Relaxed structures from a DFT study of interstitial B at the Σ11 (113)[1-10] symmetric tilt grain boundary in fluorite CoSi2

They can include metastable forms and reference structures, such as a clean host or a free molecule. Learned potentials proposed many of the starting structures, and made any amorphous part.

A periodic cell (BCo60Si120), relaxed in r2SCAN with the first 26 atoms held:
181
Lattice="9.3966 6.233 0 -5.638 6.233 0 0 0 24.167" pbc="T T T"
Si -1.751 3.025 0.036
Si 1.753 2.995 0.038
Si 3.632 9.229 0.038
Si 0.128 9.258 0.036
Si -3.774 4.719 1.103
Si 3.744 4.719 1.103
Si 0.012 4.784 1.135
Si 1.891 11.017 1.135
Si -1.89 6.442 1.382
Si 5.627 6.442 1.382
Si 0.009 0.153 1.489
Si 1.889 6.386 1.489
Si 1.903 6.186 22.574
Si 3.783 12.419 22.574
Si -1.891 6.326 22.694
Si 5.626 6.326 22.694
Co -0.003 2.228 22.853
Co 1.876 8.461 22.853
Si -3.765 4.527 23.04
Si 3.752 4.527 23.04
Si -0.001 4.692 23.037
Si 1.878 10.925 23.037
Co -3.831 6.83 24.094
Co 3.687 6.83 24.094
Co 0.06 6.886 24.142
Co 7.578 6.886 24.142
Co -1.873 4.107 2.026
Co 5.644 4.109 2.031
Co 1.871 4.044 2.051
Co 3.748 10.277 2.05
Si 1.883 1.766 2.284
Si -0.001 8.032 2.283
Si 3.761 7.999 2.285
Si 7.516 8.031 2.283
Si -0.011 3.484 3.278
Si 3.769 3.49 3.272
Si 1.867 9.722 3.286
Si 5.646 9.713 3.262
Co 5.641 7.436 3.446
Co -0.002 1.21 3.476
Co -1.874 7.443 3.45
Co 1.877 7.446 3.481
Si -1.877 5.199 4.044
Si 1.883 5.192 4.04
Si 3.752 11.423 4.041
Si 5.639 5.196 4.053
Si -3.753 6.874 4.715
Si -0.005 6.889 4.738
Si 3.765 6.878 4.718
Si 7.511 6.885 4.731
Co -3.762 4.618 5.229
Co 0.003 4.629 5.24
Co 3.762 4.628 5.25
Co 1.875 10.865 5.258
Si -0.006 2.325 5.543
Si 5.642 8.547 5.538
Si -1.873 8.555 5.54
Si 1.88 8.559 5.55
Si -1.881 4.043 6.404
Si 1.881 4.054 6.42
Si 5.635 4.062 6.444
Si 3.757 10.276 6.416
Co 1.874 1.747 6.72
Co 3.763 7.972 6.724
Co 7.516 7.982 6.749
Co 0.004 7.999 6.76
Si -3.774 5.736 7.2
Si 0.017 5.744 7.209
Si 3.759 5.731 7.247
Si 7.518 5.73 7.251
Si 0.002 1.179 7.944
Si -1.885 7.431 7.92
Si 1.886 7.423 7.95
Si 5.635 7.412 7.954
Co -1.881 5.178 8.445
Co 1.886 5.178 8.498
Co 5.636 5.177 8.516
Co 3.756 11.392 8.489
Si -1.88 2.87 8.718
Si 1.881 2.857 8.671
Si 0 9.131 8.739
Si 3.767 9.073 8.68
Si -3.712 4.526 9.526
Si -0.041 4.562 9.531
Si 3.812 4.608 9.697
Si 1.828 10.844 9.688
Co 0.012 2.32 9.991
Co -1.91 8.539 9.995
Co 5.634 8.507 10.007
Co 1.915 8.565 9.998
Si -1.876 6.23 10.423
Si 0.028 0.032 10.498
Si 1.845 6.285 10.519
Si 5.633 6.131 10.617
Co 1.835 4.003 10.779
Co 3.813 10.241 10.784
Si 7.528 7.833 10.911
Si 1.873 1.589 10.964
Si 3.773 7.798 10.963
Si -0.001 7.969 10.956
B -1.869 4.864 12.02
Co 7.596 5.632 12.012
Co 0.009 5.726 12.034
Si 3.638 3.242 12.121
Si -0.32 3.358 12.091
Co -3.767 5.647 12.103
Co 3.69 5.59 12.066
Si 2.015 9.476 12.123
Si 5.947 9.558 12.087
Si 1.866 1.536 13.219
Si 3.75 7.731 13.214
Si 7.538 7.718 13.186
Si 0.005 7.806 13.195
Si 5.642 6.049 13.467
Si 1.853 6.102 13.56
Si 3.777 12.327 13.57
Si -1.884 6.14 13.693
Co -0.013 2.219 14.123
Co -1.885 8.417 14.147
Co 1.885 8.437 14.149
Co 5.657 8.393 14.096
Si 3.753 4.485 14.378
Si 1.877 10.72 14.375
Si -3.773 4.42 14.474
Si 0.013 4.448 14.497
Si -1.889 2.759 15.382
Si 1.875 2.775 15.384
Si -0.002 9.012 15.376
Si 3.778 8.993 15.371
Co 5.635 5.057 15.54
Co -1.885 5.042 15.63
Co 1.887 5.057 15.589
Co 3.754 11.276 15.584
Si -0.003 1.067 16.128
Si 1.883 7.304 16.146
Si 5.64 7.298 16.13
Si -1.882 7.303 16.177
Si 3.771 5.604 16.837
Si 7.508 5.607 16.815
Si -3.768 5.602 16.872
Si 0.004 5.618 16.856
Co 3.768 7.858 17.348
Co 7.515 7.851 17.349
Co 1.87 1.627 17.351
Co 0.003 7.868 17.351
Si 5.632 3.941 17.637
Si -1.886 3.917 17.677
Si 1.885 3.93 17.656
Si 3.761 10.158 17.652
Si -0.005 2.196 18.526
Si -1.88 8.427 18.536
Si 1.887 8.431 18.522
Si 5.641 8.422 18.536
Co 0.005 4.502 18.836
Co 1.876 10.74 18.817
Co -3.764 4.484 18.874
Co 3.762 4.493 18.856
Si -3.767 6.744 19.343
Si 0.007 6.749 19.342
Si 3.753 6.749 19.34
Si 7.524 6.747 19.343
Si 1.879 5.06 20.048
Si 5.645 5.059 20.047
Si 3.749 11.291 20.046
Si -1.874 5.06 20.052
Co -0.001 1.071 20.597
Co -1.877 7.297 20.596
Co 1.881 7.307 20.595
Co 5.64 7.292 20.598
Si -0.006 3.385 20.772
Si 3.765 3.353 20.829
Si 1.872 9.623 20.764
Si 5.642 9.579 20.837
Si 1.951 1.625 21.771
Si -0.079 7.881 21.787
Si 3.831 7.858 21.771
Si 7.437 7.88 21.788
Co 1.851 3.909 22.085
Co -1.855 3.961 22.1
Co 5.663 3.961 22.097
Co 3.728 10.142 22.086

A periodic cell (BCo60Si120), relaxed in r2SCAN with the first 26 atoms held:
181
Lattice="9.3966 6.233 0 -5.638 6.233 0 0 0 24.167" pbc="T T T"
Si -1.751 3.025 0.036
Si 1.753 2.995 0.038
Si 3.632 9.229 0.038
Si 0.128 9.258 0.036
Si -3.774 4.719 1.103
Si 3.744 4.719 1.103
Si 0.012 4.784 1.135
Si 1.891 11.017 1.135
Si -1.89 6.442 1.382
Si 5.627 6.442 1.382
Si 0.009 0.153 1.489
Si 1.889 6.386 1.489
Si 1.903 6.186 22.574
Si 3.783 12.419 22.574
Si -1.891 6.326 22.694
Si 5.626 6.326 22.694
Co -0.003 2.228 22.853
Co 1.876 8.461 22.853
Si -3.765 4.527 23.04
Si 3.752 4.527 23.04
Si -0.001 4.692 23.037
Si 1.878 10.925 23.037
Co -3.831 6.83 24.094
Co 3.687 6.83 24.094
Co 0.06 6.886 24.142
Co 7.578 6.886 24.142
Co -1.873 4.109 2.03
Co 5.644 4.107 2.027
Co 1.869 4.044 2.05
Co 3.751 10.278 2.051
Si 1.882 1.766 2.285
Si -0.001 8.031 2.283
Si 3.763 7.999 2.284
Si 7.517 8.032 2.283
Si -0.012 3.489 3.286
Si 3.767 3.481 3.262
Si 1.868 9.718 3.278
Si 5.648 9.724 3.272
Co -1.876 7.437 3.446
Co -0.002 1.214 3.48
Co 1.878 7.444 3.476
Co 5.643 7.444 3.45
Si 1.873 5.19 4.041
Si 5.641 5.199 4.044
Si 3.763 11.426 4.04
Si -1.878 5.197 4.052
Si -3.752 6.879 4.718
Si -0.006 6.886 4.731
Si 3.765 6.875 4.715
Si 7.512 6.89 4.738
Co -3.755 4.629 5.249
Co 3.756 4.619 5.229
Co 1.883 10.863 5.24
Co -0.004 4.633 5.257
Si -1.875 8.548 5.537
Si 1.873 8.559 5.543
Si 5.645 8.556 5.54
Si 0.001 2.327 5.55
Si 1.879 4.045 6.416
Si 5.637 4.045 6.404
Si -1.881 4.063 6.443
Si 3.761 10.288 6.419
Co 1.884 1.74 6.724
Co -0.001 7.983 6.749
Co 3.754 7.981 6.719
Co 7.521 8 6.76
Si -3.758 5.733 7.246
Si 3.744 5.738 7.201
Si 7.535 5.745 7.209
Si 0.002 5.731 7.251
Si 0.007 1.192 7.949
Si 1.882 7.414 7.943
Si 5.633 7.433 7.921
Si -1.882 7.413 7.954
Co 5.637 5.18 8.444
Co -1.88 5.179 8.515
Co 1.877 5.161 8.488
Co 3.766 11.412 8.498
Si 1.888 2.842 8.68
Si -1.879 2.9 8.738
Si 0 9.106 8.718
Si 3.76 9.092 8.671
Si 3.807 4.529 9.529
Si 1.839 10.8 9.534
Si -3.705 4.61 9.695
Si -0.051 4.613 9.687
Co 0.036 2.334 9.997
Co -1.882 8.509 10.007
Co 5.608 8.542 9.994
Co 1.892 8.556 9.99
Si 5.641 6.232 10.423
Si -0.031 0.054 10.516
Si 1.908 6.267 10.496
Si -1.883 6.133 10.616
Co 1.933 4.009 10.782
Co 3.717 10.237 10.778
Si 0.012 7.835 10.911
Si 1.894 1.568 10.963
Si 3.753 7.826 10.963
Si 7.517 7.971 10.954
B 5.65 4.865 12.021
Co 0.079 5.634 12.01
Co 7.527 5.727 12.025
Si 0.138 3.245 12.123
Si 4.071 3.327 12.086
Co -3.826 5.591 12.064
Co 3.752 5.651 12.094
Si 5.518 9.476 12.121
Si 1.562 9.593 12.091
Si 1.872 1.498 13.214
Si 0.021 7.718 13.186
Si 3.746 7.77 13.219
Si 7.523 7.806 13.194
Si -1.875 6.05 13.467
Si 1.9 6.095 13.567
Si 3.733 12.336 13.559
Si 5.634 6.14 13.692
Co 0.006 2.204 14.148
Co -1.859 8.395 14.095
Co 5.633 8.417 14.146
Co 1.867 8.453 14.122
Si -3.763 4.485 14.379
Si -0.001 4.488 14.375
Si 3.745 4.42 14.477
Si 1.893 10.68 14.499
Si -1.881 2.78 15.375
Si 1.899 2.76 15.371
Si -0.009 8.992 15.382
Si 3.755 9.009 15.384
Co -1.882 5.057 15.54
Co 1.875 5.043 15.582
Co 5.633 5.042 15.629
Co 3.767 11.29 15.589
Si 0.004 1.071 16.146
Si -1.877 7.299 16.13
Si 1.877 7.301 16.127
Si 5.636 7.303 16.177
Si -3.746 5.605 16.837
Si -0.008 5.607 16.815
Si 3.75 5.603 16.872
Si 7.522 5.618 16.857
Co 1.889 1.626 17.348
Co -0.001 7.852 17.349
Co 3.75 7.86 17.351
Co 7.521 7.868 17.35
Si -1.885 3.942 17.637
Si 1.882 3.925 17.652
Si 5.632 3.917 17.676
Si 3.765 10.164 17.655
Si 0.008 2.199 18.522
Si -1.875 8.422 18.536
Si 1.875 8.429 18.526
Si 5.637 8.428 18.536
Co -0.002 4.507 18.816
Co 1.885 10.736 18.836
Co -3.755 4.493 18.856
Co 3.753 4.485 18.874
Si -3.764 6.749 19.339
Si 0.007 6.748 19.342
Si 3.75 6.744 19.343
Si 7.525 6.749 19.342
Si -1.872 5.059 20.047
Si 1.87 5.058 20.046
Si 3.759 11.294 20.048
Si 5.644 5.06 20.052
Co 0.002 1.074 20.594
Co -1.877 7.292 20.598
Co 1.879 7.304 20.597
Co 5.64 7.297 20.596
Si 3.762 3.346 20.837
Si -0.007 3.39 20.764
Si 1.873 9.619 20.772
Si 5.645 9.586 20.829
Si 1.952 1.625 21.771
Si -0.08 7.88 21.788
Si 3.831 7.858 21.771
Si 7.438 7.881 21.788
Co 1.849 3.909 22.085
Co -1.854 3.961 22.097
Co 5.662 3.961 22.1
Co 3.731 10.142 22.085

A slab (BCo60Si120, net moment 1.7 μB), relaxed in r2SCAN with the first 26 atoms held:
181
Lattice="9.3966 6.233 0 -5.638 6.233 0 0 0 36.9" pbc="T T F"
Si 1.898 6.158 16.86
Si 3.777 12.391 16.86
Si -1.894 6.297 16.988
Si 5.623 6.297 16.988
Co -0.006 2.196 17.152
Co 1.874 8.429 17.152
Si -3.769 4.502 17.34
Si 3.748 4.502 17.34
Si -0.004 4.662 17.339
Si 1.875 10.895 17.339
Co -3.834 6.801 18.39
Co 3.683 6.801 18.39
Co 0.057 6.857 18.439
Co 7.574 6.857 18.439
Si -1.757 2.994 18.504
Si 1.75 2.966 18.503
Si 0.123 9.226 18.504
Si 3.63 9.199 18.503
Si -3.775 4.689 19.567
Si 3.742 4.689 19.567
Si 0.009 4.753 19.599
Si 1.889 10.986 19.599
Si -1.894 6.41 19.857
Si 5.624 6.41 19.857
Si 0.006 0.122 19.954
Si 1.886 6.355 19.954
Si -0.082 3.296 6.492
Si 1.909 9.474 6.495
Co 7.564 5.542 6.803
Co 0.002 5.561 6.816
Si 1.769 1.74 7.239
B 3.719 5.91 7.209
Si 7.534 7.844 7.229
Si 0.132 7.867 7.194
Si 3.736 7.954 7.215
Si 5.64 6.149 7.896
Si -1.803 6.12 7.97
Si 1.855 6.171 7.987
Si 3.769 12.398 7.97
Co -1.896 8.357 8.23
Co 5.639 8.45 8.348
Co -0.02 2.175 8.53
Si 3.74 4.416 8.646
Co 1.888 8.42 8.57
Si -3.786 4.44 8.73
Si 0.02 4.436 8.769
Si 1.859 10.682 8.763
Si -1.915 2.732 9.621
Si 1.917 2.731 9.587
Si -0.066 8.974 9.556
Si 3.792 8.971 9.644
Co -1.904 5.022 9.925
Co 5.6 5.01 9.923
Co 1.889 4.979 9.975
Co 3.755 11.243 9.957
Si -1.886 7.296 10.322
Si 5.636 7.28 10.343
Si -0.017 1.012 10.441
Si 1.881 7.23 10.458
Si -0.017 5.584 11.132
Si 7.488 5.578 11.129
Si -3.763 5.568 11.162
Si 3.756 5.564 11.176
Co 1.896 1.593 11.596
Co -0.034 7.836 11.59
Co 3.78 7.813 11.624
Co 7.49 7.819 11.621
Si -1.895 3.876 11.959
Si 1.891 3.868 11.983
Si 5.62 3.884 11.952
Si 3.764 10.105 11.963
Si -0.005 2.161 12.794
Si -1.885 8.396 12.819
Si 1.865 8.395 12.789
Si 5.637 8.396 12.829
Co -0.01 4.466 13.117
Co 1.874 10.697 13.121
Co 3.759 4.446 13.187
Co -3.763 4.455 13.174
Si -3.765 6.717 13.61
Si -0.001 6.719 13.601
Si 3.752 6.705 13.623
Si 7.516 6.713 13.622
Si -1.879 5.025 14.347
Si 1.863 5.026 14.34
Si 5.643 5.025 14.347
Si 3.746 11.26 14.342
Co -0.002 1.046 14.873
Co -1.879 7.262 14.878
Co 1.872 7.281 14.873
Co 5.635 7.264 14.888
Si 3.763 3.31 15.138
Si -0.011 3.355 15.061
Si 1.869 9.589 15.063
Si 5.642 9.55 15.133
Si 1.947 1.593 16.057
Si 3.824 7.828 16.062
Si 7.437 7.85 16.076
Si -0.083 7.85 16.076
Co -1.855 3.929 16.399
Co 1.845 3.879 16.381
Co 5.66 3.929 16.4
Co 3.725 10.113 16.381
Co 1.868 4.016 20.518
Co -1.876 4.078 20.499
Co 5.641 4.078 20.499
Co 3.748 10.249 20.518
Si 1.879 1.738 20.759
Si -0.006 8 20.758
Si 3.758 7.971 20.759
Si 7.512 8 20.758
Si -0.013 3.454 21.746
Si 3.764 3.46 21.745
Si 1.866 9.687 21.746
Si 5.643 9.693 21.745
Co -0.003 1.181 21.95
Co -1.881 7.415 21.93
Co 1.876 7.414 21.95
Co 5.636 7.415 21.93
Si -1.888 5.172 22.52
Si 1.877 5.164 22.509
Si 5.63 5.171 22.52
Si 3.756 11.397 22.509
Si -3.757 6.849 23.203
Si 3.76 6.849 23.203
Si -0.006 6.862 23.221
Si 7.511 6.862 23.221
Co -3.765 4.594 23.724
Co -0.001 4.602 23.704
Co 3.753 4.594 23.724
Co 1.878 10.835 23.704
Si -0.01 2.302 24.013
Si -1.891 8.522 24.029
Si 1.87 8.535 24.013
Si 5.626 8.522 24.029
Si -1.874 4.028 24.89
Si 1.869 4.01 24.887
Si 5.643 4.028 24.89
Si 3.748 10.243 24.887
Co 1.844 1.706 25.225
Co 3.723 7.939 25.224
Co 0.012 7.977 25.238
Co 7.529 7.977 25.239
Si -3.77 5.706 25.711
Si 0.033 5.729 25.676
Si 3.747 5.706 25.711
Si 7.55 5.729 25.675
Si -1.886 7.408 26.418
Si 5.632 7.409 26.418
Si -0.024 1.168 26.505
Si 1.856 7.401 26.505
Co 1.842 5.126 26.947
Co -1.815 5.178 26.904
Co 5.702 5.178 26.904
Co 3.721 11.36 26.946
Si 1.808 2.825 27.176
Si -1.876 2.876 27.232
Si 0.004 9.109 27.232
Si 3.688 9.058 27.175
Si -3.681 4.614 28.012
Si 3.836 4.613 28.012
Si -0.068 4.552 28.167
Si 1.812 10.785 28.167
Co -1.944 8.6 28.337
Co 5.573 8.6 28.338
Co -0.043 2.3 28.576
Co 1.837 8.533 28.575
Si 0.01 0.062 28.933
Si -1.862 6.332 28.938
Si 1.89 6.295 28.933
Si 5.656 6.332 28.938
Co 1.913 3.968 29.23
Co 3.792 10.201 29.229
Si 3.791 7.929 29.65
Si -0.124 8.048 29.569
Si 7.393 8.048 29.57
Si 1.911 1.696 29.65
Co -3.762 5.689 29.964
Co 3.756 5.689 29.964
Si 3.923 3.506 30.415
Si 5.802 9.739 30.415

A slab (BCo60Si120, net moment 1.2 μB), relaxed in r2SCAN with the first 26 atoms held:
181
Lattice="9.3966 6.233 0 -5.638 6.233 0 0 0 36.9" pbc="T T F"
Si 1.898 6.158 16.86
Si 3.777 12.391 16.86
Si -1.894 6.297 16.988
Si 5.623 6.297 16.988
Co -0.006 2.196 17.152
Co 1.874 8.429 17.152
Si -3.769 4.502 17.34
Si 3.748 4.502 17.34
Si -0.004 4.662 17.339
Si 1.875 10.895 17.339
Co -3.834 6.801 18.39
Co 3.683 6.801 18.39
Co 0.057 6.857 18.439
Co 7.574 6.857 18.439
Si -1.757 2.994 18.504
Si 1.75 2.966 18.503
Si 0.123 9.226 18.504
Si 3.63 9.199 18.503
Si -3.775 4.689 19.567
Si 3.742 4.689 19.567
Si 0.009 4.753 19.599
Si 1.889 10.986 19.599
Si -1.894 6.41 19.857
Si 5.624 6.41 19.857
Si 0.006 0.122 19.954
Si 1.886 6.355 19.954
Si -0.183 3.636 6.448
Si 1.946 9.579 6.439
B -1.699 7.332 6.683
Co -0.247 5.81 6.813
Co 7.563 5.581 6.853
Si 0.141 8.082 7.038
Si 2.024 1.56 7.132
Si 7.512 7.833 7.235
Si 3.645 7.957 7.276
Si 1.759 6.206 7.899
Si 5.691 6.127 7.98
Si 3.773 12.356 7.988
Si -2.052 5.913 8.052
Co 0.144 2.188 8.166
Co 5.606 8.391 8.305
Co -1.805 8.428 8.383
Co 1.831 8.443 8.538
Si -3.812 4.381 8.743
Si -0.013 4.482 8.745
Si 3.765 4.43 8.776
Si 1.882 10.689 8.798
Si -1.85 2.705 9.533
Si 1.926 2.736 9.566
Si 3.753 8.966 9.631
Si -0.019 8.988 9.68
Co 1.871 5.009 9.891
Co -1.892 4.955 10.002
Co 5.611 5.036 9.959
Co 3.778 11.257 9.969
Si 0.017 1.065 10.313
Si 1.866 7.25 10.432
Si -1.876 7.26 10.395
Si 5.632 7.297 10.354
Si 0.002 5.568 11.146
Si 7.517 5.583 11.138
Si -3.758 5.556 11.193
Si 3.732 5.574 11.16
Co 1.869 1.601 11.568
Co -0.019 7.807 11.642
Co 3.772 7.827 11.616
Co 7.53 7.833 11.551
Si 1.88 3.884 11.934
Si -1.899 3.86 11.998
Si 5.619 3.872 11.979
Si 3.773 10.11 11.976
Si -0.001 2.16 12.785
Si -1.899 8.391 12.813
Si 1.877 8.392 12.805
Si 5.652 8.389 12.806
Co 0.003 4.46 13.128
Co 1.873 10.698 13.123
Co -3.767 4.444 13.2
Co 3.745 4.451 13.171
Si -3.77 6.719 13.593
Si 0 6.71 13.638
Si 3.754 6.715 13.619
Si 7.527 6.724 13.584
Si -1.875 5.026 14.349
Si 1.87 5.026 14.345
Si 5.636 5.025 14.345
Si 3.743 11.261 14.347
Co -0.004 1.046 14.871
Co -1.89 7.265 14.88
Co 1.877 7.277 14.881
Co 5.648 7.259 14.871
Si 3.757 3.316 15.131
Si -0.007 3.35 15.065
Si 5.641 9.538 15.144
Si 1.869 9.587 15.065
Si 1.942 1.593 16.057
Si 3.83 7.826 16.051
Si 7.439 7.849 16.07
Si -0.084 7.85 16.072
Co -1.856 3.929 16.401
Co 1.845 3.878 16.385
Co 5.66 3.929 16.397
Co 3.725 10.11 16.386
Co 1.869 4.016 20.518
Co -1.877 4.078 20.499
Co 5.641 4.079 20.499
Co 3.748 10.249 20.518
Si 1.879 1.738 20.759
Si -0.006 8 20.758
Si 3.758 7.971 20.759
Si 7.511 8 20.757
Si -0.013 3.453 21.746
Si 3.764 3.459 21.745
Si 1.866 9.687 21.746
Si 5.643 9.692 21.745
Co -0.004 1.18 21.949
Co -1.881 7.415 21.93
Co 1.876 7.413 21.949
Co 5.636 7.415 21.931
Si -1.887 5.171 22.521
Si 1.877 5.164 22.509
Si 5.63 5.171 22.521
Si 3.756 11.397 22.509
Si -3.758 6.849 23.203
Si 3.76 6.849 23.204
Si -0.006 6.862 23.221
Si 7.511 6.862 23.221
Co -3.765 4.593 23.724
Co -0.001 4.602 23.704
Co 3.752 4.593 23.724
Co 1.878 10.835 23.704
Si -0.01 2.302 24.013
Si -1.891 8.521 24.03
Si 1.87 8.535 24.013
Si 5.626 8.521 24.03
Si -1.874 4.028 24.89
Si 1.869 4.01 24.887
Si 5.643 4.028 24.89
Si 3.748 10.243 24.887
Co 1.844 1.705 25.225
Co 3.723 7.938 25.225
Co 0.012 7.976 25.239
Co 7.529 7.976 25.238
Si -3.77 5.705 25.711
Si 0.033 5.729 25.675
Si 3.747 5.706 25.711
Si 7.55 5.729 25.675
Si -1.886 7.408 26.418
Si 5.632 7.408 26.418
Si -0.024 1.167 26.505
Si 1.855 7.4 26.505
Co 1.842 5.126 26.947
Co -1.815 5.177 26.904
Co 5.702 5.177 26.904
Co 3.721 11.359 26.946
Si 1.809 2.825 27.176
Si -1.876 2.876 27.232
Si 0.004 9.109 27.232
Si 3.688 9.058 27.176
Si -3.681 4.613 28.012
Si 3.836 4.613 28.012
Si -0.068 4.551 28.167
Si 1.812 10.784 28.167
Co -1.944 8.6 28.338
Co 5.573 8.599 28.337
Co -0.042 2.3 28.575
Co 1.837 8.533 28.575
Si 0.01 0.061 28.933
Si -1.861 6.331 28.938
Si 1.89 6.294 28.933
Si 5.655 6.332 28.938
Co 1.913 3.968 29.23
Co 3.792 10.201 29.229
Si 1.911 1.695 29.65
Si -0.124 8.047 29.569
Si 7.393 8.047 29.569
Si 3.791 7.928 29.65
Co -3.761 5.688 29.964
Co 3.756 5.688 29.964
Si 3.923 3.506 30.415
Si 5.802 9.739 30.415

A slab (BCo60Si120, net moment 1.6 μB), relaxed in r2SCAN with the first 26 atoms held:
181
Lattice="9.3966 6.233 0 -5.638 6.233 0 0 0 36.9" pbc="T T F"
Si 1.898 6.158 16.86
Si 3.777 12.391 16.86
Si -1.894 6.297 16.988
Si 5.623 6.297 16.988
Co -0.006 2.196 17.152
Co 1.874 8.429 17.152
Si -3.769 4.502 17.34
Si 3.748 4.502 17.34
Si -0.004 4.662 17.339
Si 1.875 10.895 17.339
Co -3.834 6.801 18.39
Co 3.683 6.801 18.39
Co 0.057 6.857 18.439
Co 7.574 6.857 18.439
Si -1.757 2.994 18.504
Si 1.75 2.966 18.503
Si 0.123 9.226 18.504
Si 3.63 9.199 18.503
Si -3.775 4.689 19.567
Si 3.742 4.689 19.567
Si 0.009 4.753 19.599
Si 1.889 10.986 19.599
Si -1.894 6.41 19.857
Si 5.624 6.41 19.857
Si 0.006 0.122 19.954
Si 1.886 6.355 19.954
Si -0.083 3.299 6.491
Si 1.908 9.476 6.496
Co 7.564 5.542 6.806
Co 0.001 5.562 6.817
Si 1.771 1.744 7.239
B 3.72 5.912 7.209
Si 7.533 7.843 7.229
Si 0.132 7.868 7.195
Si 3.736 7.956 7.215
Si 5.641 6.149 7.895
Si -1.804 6.121 7.97
Si 1.855 6.171 7.988
Si 3.766 12.396 7.97
Co -1.896 8.358 8.231
Co 5.639 8.45 8.348
Co -0.019 2.173 8.525
Si 3.739 4.417 8.647
Co 1.888 8.419 8.571
Si -3.786 4.44 8.73
Si 0.019 4.436 8.769
Si 1.859 10.683 8.764
Si -1.913 2.732 9.62
Si 1.916 2.731 9.587
Si -0.066 8.975 9.556
Si 3.792 8.971 9.644
Co -1.904 5.022 9.925
Co 5.6 5.011 9.923
Co 1.887 4.978 9.975
Co 3.756 11.244 9.957
Si -1.886 7.296 10.321
Si 5.636 7.281 10.343
Si -0.017 1.013 10.44
Si 1.881 7.229 10.458
Si -0.018 5.584 11.132
Si 7.488 5.578 11.129
Si -3.763 5.568 11.162
Si 3.756 5.564 11.175
Co 1.896 1.594 11.596
Co -0.034 7.837 11.589
Co 3.78 7.813 11.624
Co 7.49 7.819 11.621
Si -1.895 3.876 11.959
Si 1.891 3.869 11.983
Si 5.619 3.885 11.952
Si 3.764 10.105 11.963
Si -0.005 2.161 12.794
Si -1.885 8.397 12.819
Si 1.865 8.395 12.789
Si 5.637 8.396 12.829
Co -0.01 4.466 13.117
Co 1.874 10.697 13.121
Co 3.759 4.446 13.187
Co -3.763 4.455 13.175
Si -3.765 6.717 13.61
Si -0.001 6.719 13.601
Si 3.752 6.705 13.623
Si 7.516 6.713 13.622
Si -1.879 5.025 14.347
Si 1.863 5.026 14.34
Si 5.644 5.025 14.347
Si 3.746 11.26 14.342
Co -0.002 1.046 14.873
Co -1.878 7.262 14.878
Co 1.872 7.282 14.873
Co 5.635 7.264 14.888
Si 3.763 3.311 15.138
Si -0.011 3.355 15.061
Si 1.869 9.589 15.063
Si 5.642 9.55 15.133
Si 1.947 1.593 16.057
Si 3.824 7.828 16.062
Si 7.437 7.85 16.076
Si -0.083 7.85 16.076
Co -1.855 3.929 16.399
Co 1.845 3.879 16.381
Co 5.66 3.93 16.4
Co 3.725 10.113 16.381
Co 1.868 4.016 20.518
Co -1.876 4.078 20.499
Co 5.641 4.078 20.499
Co 3.748 10.249 20.518
Si 1.879 1.738 20.759
Si -0.006 8 20.758
Si 3.758 7.971 20.759
Si 7.512 8 20.758
Si -0.013 3.454 21.746
Si 3.764 3.46 21.745
Si 1.866 9.687 21.746
Si 5.643 9.693 21.745
Co -0.003 1.181 21.95
Co -1.881 7.415 21.93
Co 1.876 7.414 21.95
Co 5.636 7.415 21.93
Si -1.888 5.171 22.52
Si 1.877 5.164 22.509
Si 5.63 5.171 22.52
Si 3.756 11.397 22.509
Si -3.757 6.849 23.203
Si 3.76 6.849 23.203
Si -0.006 6.862 23.221
Si 7.511 6.862 23.221
Co -3.765 4.594 23.724
Co -0.001 4.602 23.704
Co 3.753 4.594 23.724
Co 1.878 10.835 23.704
Si -0.01 2.302 24.013
Si -1.891 8.522 24.029
Si 1.87 8.535 24.013
Si 5.626 8.522 24.03
Si -1.874 4.028 24.89
Si 1.869 4.01 24.887
Si 5.643 4.028 24.89
Si 3.748 10.243 24.887
Co 1.844 1.705 25.225
Co 3.723 7.938 25.224
Co 0.012 7.977 25.238
Co 7.529 7.977 25.239
Si -3.77 5.706 25.711
Si 0.033 5.729 25.676
Si 3.747 5.706 25.711
Si 7.55 5.729 25.675
Si -1.886 7.408 26.418
Si 5.632 7.408 26.418
Si -0.024 1.168 26.505
Si 1.856 7.401 26.505
Co 1.842 5.126 26.947
Co -1.815 5.177 26.904
Co 5.702 5.178 26.904
Co 3.721 11.359 26.947
Si 1.808 2.825 27.176
Si -1.876 2.876 27.232
Si 0.004 9.109 27.232
Si 3.688 9.058 27.175
Si -3.681 4.613 28.012
Si 3.836 4.613 28.012
Si -0.068 4.552 28.167
Si 1.812 10.784 28.167
Co -1.944 8.6 28.337
Co 5.573 8.6 28.338
Co -0.043 2.3 28.576
Co 1.837 8.533 28.575
Si 0.011 0.061 28.933
Si -1.862 6.332 28.938
Si 1.89 6.294 28.933
Si 5.656 6.332 28.938
Co 1.913 3.968 29.23
Co 3.792 10.201 29.23
Si 1.911 1.695 29.65
Si 3.791 7.928 29.65
Si -0.124 8.047 29.569
Si 7.393 8.047 29.57
Co -3.761 5.688 29.964
Co 3.756 5.688 29.964
Si 3.923 3.506 30.415
Si 5.802 9.739 30.415
